Relaxed crystal structures

Y4Mg3Ag10 (Cmce), relaxed in r2SCAN:
{"group": "Cmce", "cell": {"a": 13.736, "b": 10.05, "c": 10.159}, "sites": [["Y", "8d", 0.3006, 0, 0], ["Y", "8f", 0, 0.1963, 0.2976], ["Mg", "4a", 0, 0, 0], ["Mg", "8e", 0.25, 0.2312, 0.25], ["Ag", "8f", 0, 0.0974, 0.5964], ["Ag", "16g", 0.1396, 0.2063, 0.0204], ["Ag", "16g", 0.1404, 0.0289, 0.794]]}

YAg3S3 (R-3), relaxed in r2SCAN:
{"group": "R-3", "cell": {"a": 7.23, "c": 19.929}, "sites": [["Y", "6c", 0, 0, 0.1632], ["S", "18f", 0.3398, 0.2851, 0.0874], ["Ag", "18f", 0.4218, 0.3269, 0.9495]]}

YAg3S2Cl2 (R-3m), relaxed in r2SCAN:
{"group": "R-3m", "cell": {"a": 3.996, "c": 36.963}, "sites": [["Y", "3a", 0, 0, 0], ["Ag", "3b", 0, 0, 0.5], ["Ag", "6c", 0, 0, 0.2534], ["S", "6c", 0, 0, 0.3736], ["Cl", "6c", 0, 0, 0.1247]]}

YAg3OCl4 (P4/nmm), relaxed in r2SCAN:
{"group": "P4/nmm", "origin": 2, "cell": {"a": 3.855, "c": 24.718}, "sites": [["O", "2a", 0.75, 0.25, 0], ["Y", "2c", 0.25, 0.25, 0.0454], ["Cl", "2c", 0.25, 0.25, 0.897], ["Ag", "2c", 0.25, 0.25, 0.7814], ["Cl", "2c", 0.25, 0.25, 0.2107], ["Ag", "2c", 0.25, 0.25, 0.3256], ["Cl", "2c", 0.25, 0.25, 0.6701], ["Ag", "2c", 0.25, 0.25, 0.5556], ["Cl", "2c", 0.25, 0.25, 0.4418]]}

YAg3OBr4 (P4/nmm), relaxed in r2SCAN:
{"group": "P4/nmm", "origin": 2, "cell": {"a": 3.972, "c": 26.302}, "sites": [["O", "2a", 0.75, 0.25, 0], ["Y", "2c", 0.25, 0.25, 0.0407], ["Br", "2c", 0.25, 0.25, 0.8981], ["Ag", "2c", 0.25, 0.25, 0.7794], ["Br", "2c", 0.25, 0.25, 0.2132], ["Ag", "2c", 0.25, 0.25, 0.3264], ["Br", "2c", 0.25, 0.25, 0.6691], ["Ag", "2c", 0.25, 0.25, 0.5549], ["Br", "2c", 0.25, 0.25, 0.4423]]}

YAg3OIBr3 (P4/nmm), relaxed in r2SCAN:
{"group": "P4/nmm", "origin": 2, "cell": {"a": 4.027, "c": 26.934}, "sites": [["O", "2a", 0.75, 0.25, 0], ["Y", "2c", 0.25, 0.25, 0.0386], ["Br", "2c", 0.25, 0.25, 0.9014], ["Ag", "2c", 0.25, 0.25, 0.7673], ["I", "2c", 0.25, 0.25, 0.2149], ["Ag", "2c", 0.25, 0.25, 0.3299], ["Br", "2c", 0.25, 0.25, 0.6611], ["Ag", "2c", 0.25, 0.25, 0.5515], ["Br", "2c", 0.25, 0.25, 0.4438]]}

YAg3OBr3Cl (P4/nmm), relaxed in r2SCAN:
{"group": "P4/nmm", "origin": 2, "cell": {"a": 3.944, "c": 26}, "sites": [["O", "2a", 0.75, 0.25, 0], ["Y", "2c", 0.25, 0.25, 0.0416], ["Br", "2c", 0.25, 0.25, 0.8961], ["Ag", "2c", 0.25, 0.25, 0.7739], ["Br", "2c", 0.25, 0.25, 0.2178], ["Ag", "2c", 0.25, 0.25, 0.3293], ["Cl", "2c", 0.25, 0.25, 0.6675], ["Ag", "2c", 0.25, 0.25, 0.5579], ["Br", "2c", 0.25, 0.25, 0.4418]]}

Y2Ag6O2Br7Cl (P4mm), relaxed in r2SCAN:
{"group": "P4mm", "cell": {"a": 3.958, "c": 26.161}, "sites": [["O", "2c", 0.5, 0, 0], ["Y", "1a", 0, 0, 0.0411], ["Br", "1b", 0.5, 0.5, 0.1029], ["Br", "1a", 0, 0, 0.216], ["Ag", "1b", 0.5, 0.5, 0.2224], ["Ag", "1a", 0, 0, 0.3313], ["Br", "1b", 0.5, 0.5, 0.3339], ["Cl", "1a", 0, 0, 0.4419], ["Ag", "1b", 0.5, 0.5, 0.4441], ["Ag", "1a", 0, 0, 0.5493], ["Br", "1b", 0.5, 0.5, 0.5538], ["Br", "1a", 0, 0, 0.6657], ["Ag", "1b", 0.5, 0.5, 0.6713], ["Ag", "1a", 0, 0, 0.7766], ["Br", "1b", 0.5, 0.5, 0.7851], ["Br", "1a", 0, 0, 0.8972], ["Y", "1b", 0.5, 0.5, 0.9588]]}

Y2Ag7O2IBr7Cl (I4mm), relaxed in r2SCAN:
{"group": "I4mm", "cell": {"a": 4.005, "c": 58.212}, "sites": [["O", "4b", 0, 0.5, 0], ["Y", "2a", 0, 0, 0.018], ["Br", "2a", 0, 0, 0.5457], ["Br", "2a", 0, 0, 0.0959], ["Ag", "2a", 0, 0, 0.598], ["Ag", "2a", 0, 0, 0.1471], ["Br", "2a", 0, 0, 0.6478], ["Cl", "2a", 0, 0, 0.1962], ["Ag", "2a", 0, 0, 0.6963], ["Ag", "2a", 0, 0, 0.2445], ["Br", "2a", 0, 0, 0.7449], ["I", "2a", 0, 0, 0.2995], ["Ag", "2a", 0, 0, 0.7966], ["Ag", "2a", 0, 0, 0.3544], ["Br", "2a", 0, 0, 0.8524], ["Br", "2a", 0, 0, 0.4052], ["Ag", "2a", 0, 0, 0.9015], ["Br", "2a", 0, 0, 0.9545], ["Y", "2a", 0, 0, 0.4818]]}

Y2Ag7O2Br7Cl2 (I4/mmm), relaxed in r2SCAN:
{"group": "I4/mmm", "cell": {"a": 3.955, "c": 57.737}, "sites": [["Br", "2a", 0, 0, 0], ["Ag", "2b", 0, 0, 0.5], ["Ag", "4e", 0, 0, 0.0514], ["Br", "4e", 0, 0, 0.4476], ["Br", "4e", 0, 0, 0.1035], ["Ag", "4e", 0, 0, 0.3939], ["Ag", "4e", 0, 0, 0.1525], ["Cl", "4e", 0, 0, 0.3448], ["Br", "4e", 0, 0, 0.2036], ["Y", "4e", 0, 0, 0.2687], ["O", "4d", 0, 0.5, 0.25]]}

Y2Ag7O2Br7Cl2 (I4/mmm), relaxed in r2SCAN:
{"group": "I4/mmm", "cell": {"a": 3.977, "c": 56.564}, "sites": [["Ag", "2a", 0, 0, 0], ["Ag", "4e", 0, 0, 0.1071], ["Ag", "4e", 0, 0, 0.3442], ["Ag", "4e", 0, 0, 0.4477], ["Y", "4e", 0, 0, 0.2311], ["O", "4d", 0, 0.5, 0.25], ["Br", "2b", 0, 0, 0.5], ["Br", "4e", 0, 0, 0.053], ["Br", "4e", 0, 0, 0.1599], ["Br", "4e", 0, 0, 0.395], ["Cl", "4e", 0, 0, 0.2935]]}

Y2Ag7O2Br7Cl2 (P4/nmm), relaxed in r2SCAN:
{"group": "P4/nmm", "origin": 2, "cell": {"a": 3.999, "c": 55.286}, "sites": [["Cl", "2c", 0.25, 0.25, 0.0146], ["Y", "2c", 0.25, 0.25, 0.9609], ["O", "4f", 0.75, 0.25, 0.0583], ["Y", "2c", 0.25, 0.25, 0.0775], ["Cl", "2c", 0.25, 0.25, 0.8975], ["Br", "2c", 0.25, 0.25, 0.1496], ["Ag", "2c", 0.25, 0.25, 0.8462], ["Ag", "2c", 0.25, 0.25, 0.2034], ["Br", "2c", 0.25, 0.25, 0.7944], ["Br", "2c", 0.25, 0.25, 0.2583], ["Ag", "2c", 0.25, 0.25, 0.7408], ["Ag", "2c", 0.25, 0.25, 0.3119], ["Br", "2c", 0.25, 0.25, 0.6876], ["Br", "2c", 0.25, 0.25, 0.3658], ["Ag", "2c", 0.25, 0.25, 0.634], ["Ag", "2c", 0.25, 0.25, 0.4194], ["Br", "2c", 0.25, 0.25, 0.5804], ["Br", "2c", 0.25, 0.25, 0.4731], ["Ag", "2c", 0.25, 0.25, 0.5268]]}
